Relaxed point defects in MgSnAsP (I212121)

Each is one defect in a periodic cell, named by the atoms that it adds and removes. Nearby atoms may have rearranged, and its site needn't be the most stable one. Unless it was free, the lattice is the bulk crystal's, which may come from another functional.

Ge in place of one As atom (As11GeMg12P12Sn12, charge +1), relaxed in HSE06:
48
Lattice="-2.967 -9.016 -5.8371 2.967 -9.016 5.8371 -11.8681 0 0" pbc="T T T"
Mg -8.774 -7.34 -4.59
Sn -5.932 -10.529 -4.461
Mg -3.02 -7.574 -4.524
Sn -11.981 -10.453 -4.394
Ge -10.914 -8.266 -3.326
As -12.941 -6.475 -3.101
As -7.495 -11.958 -2.974
As -1.519 -11.993 -2.853
As -4.423 -9.05 -2.932
As -7.429 -5.971 -2.892
Sn -5.929 -13.418 -1.482
Sn -5.931 -7.531 -1.461
Sn -11.855 -13.528 -1.432
Mg -2.845 -4.744 -1.421
Mg -2.964 -10.488 -1.328
Mg -8.902 -4.492 -1.33
Mg -8.842 -10.565 -1.249
Sn -11.738 -7.663 -0.956
P -7.373 -14.922 -0.121
P -1.517 -3.029 -0.064
P -10.502 -0.113 -0.072
P -1.48 -14.955 0.009
P -10.403 -12.085 0.045
P -4.447 -12.033 0.018
P -7.448 -8.918 0.004
P -4.431 -6.105 -0.012
P -4.454 -0.055 -0.02
P -7.462 -2.912 0.069
P -1.572 -9.008 0.207
P -10.333 -5.981 0.184
Mg -5.936 -4.507 1.327
Sn -8.803 -13.545 1.386
Sn -2.958 -13.498 1.441
Mg -5.958 -10.504 1.359
Mg -0.028 -4.433 1.439
Mg -0.031 -10.587 1.472
Sn -8.85 -7.487 1.54
Sn -3.048 -7.505 1.565
As -7.374 -12.036 2.912
As 1.429 -9.005 2.906
As -1.476 -5.97 2.933
As -1.408 -12.133 3.014
As -4.521 -9.078 2.991
As -7.308 -5.996 2.975
Sn -8.965 -10.574 4.337
Sn -2.965 -10.572 4.44
Mg -5.952 -7.563 4.539
Mg -0.002 -7.483 4.467

Ge in place of one As atom (As11GeMg12P12Sn12, atomic moments summing to 0.5 μB), relaxed in HSE06:
48
Lattice="-2.967 -9.016 -5.8371 2.967 -9.016 5.8371 -11.8681 0 0" pbc="T T T"
Mg -8.794 -7.502 -4.511
Mg -2.973 -7.502 -4.466
Sn -11.865 -10.482 -4.421
Sn -5.927 -10.533 -4.373
As -7.443 -12.06 -2.913
As -1.515 -11.987 -2.914
Ge -10.32 -9.057 -2.861
As -4.422 -9.011 -2.905
As -7.451 -6.006 -2.896
As -1.537 -6.002 -2.902
Sn -5.937 -13.559 -1.412
Sn -11.88 -13.501 -1.447
Sn -11.877 -7.516 -1.425
Sn -5.926 -7.505 -1.422
Mg -8.937 -4.519 -1.354
Mg -2.977 -4.499 -1.351
Mg -8.754 -10.545 -1.291
Mg -2.976 -10.515 -1.349
P -7.435 -15 0.048
P -1.486 -14.957 0.003
P -10.385 -12.052 -0.014
P -4.465 -12.088 0.013
P -1.521 -8.94 0.016
P -10.413 -6.05 0.034
P -4.457 -6.049 0.017
P -7.446 -2.956 -0.024
P -1.489 -2.954 0.012
P -10.421 -0.054 -0.011
P -4.432 -0.099 -0.013
P -7.382 -8.924 0.063
Mg -0.024 -10.502 1.344
Sn -2.969 -13.523 1.448
Mg -5.919 -10.517 1.403
Mg -5.971 -4.498 1.355
Mg -0.002 -4.488 1.395
Sn -8.927 -13.519 1.458
Sn -8.922 -7.492 1.461
Sn -2.977 -7.495 1.463
As -7.399 -12.022 2.923
As -1.449 -12.02 2.914
As -4.488 -8.996 2.944
As 1.436 -9.026 2.91
As -7.394 -5.997 2.933
As -1.442 -6.016 2.947
Sn -8.922 -10.523 4.396
Sn -2.983 -10.537 4.388
Mg -5.963 -7.511 4.49
Mg 0.017 -7.523 4.479
